Relaxed structures: Al0.3125Ga0.6875As0.6875Sb0.3125/Al0.3125Ga0.6875As on GaAs(001)

Each layer is strained to the substrate's lattice, and an alloy is one quasirandom cell.

A superlattice of the two layers (Al17As42Ga31Sb6), relaxed in r2SCAN:
96
Lattice="7.9917 0 0 0 7.9917 0 0 0 34.7973" pbc="T T T"
Ga 0 3.966 0.734
Al 4.005 0.003 0.803
Al 7.981 0.02 0.762
Ga 3.997 3.993 0.775
As 1.976 0.018 2.182
As 6.015 0.015 2.229
As 1.976 3.98 2.174
As 6.018 3.98 2.181
Ga 1.982 2.002 3.635
Al 1.904 5.993 3.556
Ga 6.08 5.966 3.609
Ga 6.009 2.025 3.667
As 0.018 2.016 5.108
As 3.977 2.029 5.056
As 0.025 5.966 5.102
Sb 3.98 5.97 5.114
Ga 4 0.124 6.538
Ga 0.005 7.985 6.496
Ga 3.909 3.877 6.64
Ga 0.08 3.991 6.59
Sb 2.001 0.032 8.143
Sb 5.996 0.03 8.148
As 1.995 3.941 8.145
Sb 5.992 3.962 8.156
Ga 2.081 5.892 9.621
Ga 6.015 1.999 9.831
Al 1.994 2.09 9.752
Al 5.862 5.99 9.751
As 0.031 2.011 11.214
As 3.982 2.014 11.214
Sb 0.02 5.982 11.207
As 3.944 5.978 11.231
Al 3.971 0.012 12.652
Al 0.028 0.116 12.724
Ga 0.002 3.894 12.734
Ga 3.994 3.986 12.684
As 2.01 0.046 14.134
As 5.987 0.036 14.086
As 2 3.959 14.135
As 5.993 3.964 14.126
Al 1.901 5.997 15.482
Ga 6.076 6.002 15.484
Ga 2.022 2.006 15.62
Ga 5.974 1.993 15.593
As 7.987 1.997 17.015
As 0.001 6 17.005
Sb 3.995 6.004 17.014
As 4.005 1.996 17.065
Al 0 0.004 18.447
Al 7.989 3.997 18.439
Ga 4.005 3.929 18.547
Al 4.005 0.089 18.571
As 1.972 0.017 19.922
As 6.03 0.02 19.93
As 1.973 3.982 19.914
As 6.027 3.98 19.924
Ga 1.996 5.992 21.333
Ga 6 5.993 21.335
Ga 1.975 2.002 21.363
Al 6.02 2.001 21.364
As 0 2.001 22.8
As 3.998 2 22.754
As 0.002 5.993 22.764
As 3.998 5.994 22.752
Ga 3.995 0 24.179
Ga 0.004 4.006 24.198
Ga 3.995 3.997 24.18
Ga 0.004 7.984 24.197
As 2.004 0 25.611
As 2.003 3.997 25.61
As 5.991 3.999 25.608
As 5.991 7.989 25.608
Al 1.999 2 27.03
Ga 5.993 1.999 27.029
Ga 2.002 5.993 27.027
Ga 5.992 5.992 27.03
As 0.003 1.998 28.455
As 3.994 1.995 28.456
As 0.003 5.995 28.453
As 3.995 5.996 28.452
Ga 3.995 4 29.873
Al 7.991 3.998 29.873
Al 3.999 7.987 29.877
Al 7.991 7.99 29.877
As 1.998 3.998 31.299
As 5.993 3.997 31.293
As 2.002 7.986 31.294
As 5.992 7.988 31.294
Ga 2.009 1.995 32.718
Al 5.98 1.998 32.706
Ga 2 5.993 32.733
Ga 5.992 5.99 32.724
As 7.983 1.986 34.106
As 4.003 1.989 34.156
As 4 6.002 34.163
As 7.988 5.996 34.153
